Relaxed point defects in Sc3Pd4 (R-3)

Each is one defect in a periodic cell, named by the atoms that it adds and removes. Nearby atoms may have rearranged, and its site needn't be the most stable one. Unless it was free, the lattice is the bulk crystal's, which may come from another functional.

One Pd vacancy (Pd31Sc24), relaxed in r2SCAN:
55
Lattice="6.1771 -3.5664 -7.3808 0 7.1327 -7.3808 6.1771 3.5664 7.3808" pbc="T T T"
Pd 6.177 3.566 -12.022
Sc 6.988 1.246 -10.459
Sc 3.762 4.025 -10.459
Sc 7.781 5.429 -10.459
Pd 6.177 3.566 -9.224
Sc 4.589 1.702 -7.96
Sc 8.586 3.123 -7.96
Sc 5.357 5.874 -7.96
Pd 7.181 0.757 -7.642
Pd 3.242 4.102 -7.642
Pd 8.108 5.841 -7.642
Pd 6.177 3.566 -6.461
Sc 5.375 -1.344 -6.153
Sc 10.831 5.327 -6.153
Sc 2.326 6.717 -6.153
Pd 8.091 -1.278 -5.756
Pd 1.025 4.331 -5.756
Pd 9.416 7.646 -5.756
Pd 4.294 1.277 -5.278
Pd 9.102 3.08 -5.278
Pd 5.136 6.342 -5.278
Sc 7.021 1.259 -4.954
Sc 3.757 3.989 -4.954
Sc 7.753 5.451 -4.954
Pd 9.471 0.542 -3.919
Pd 1.911 2.226 -3.919
Pd 7.149 7.931 -3.919
Pd 6.177 3.566 -3.69
Pd 5.205 -0.798 -3.462
Pd 10.443 4.907 -3.462
Pd 2.883 6.59 -3.462
Sc 4.601 1.682 -2.427
Sc 8.597 3.144 -2.427
Sc 5.333 5.874 -2.427
Pd 7.218 0.79 -2.103
Pd 3.253 4.053 -2.103
Pd 8.061 5.856 -2.103
Pd 2.938 -0.513 -1.625
Pd 11.33 2.801 -1.625
Pd 4.263 8.411 -1.625
Sc 10.029 0.416 -1.228
Sc 1.523 1.806 -1.228
Sc 6.98 8.477 -1.228
Pd 6.177 3.566 -0.92
Pd 4.246 1.292 0.262
Pd 9.112 3.031 0.262
Pd 5.173 6.376 0.262
Sc 6.998 1.258 0.579
Sc 3.768 4.01 0.579
Sc 7.766 5.431 0.579
Pd 6.177 3.566 1.844
Sc 4.573 1.704 3.078
Sc 8.592 3.108 3.078
Sc 5.367 5.887 3.078
Pd 6.177 3.566 4.641
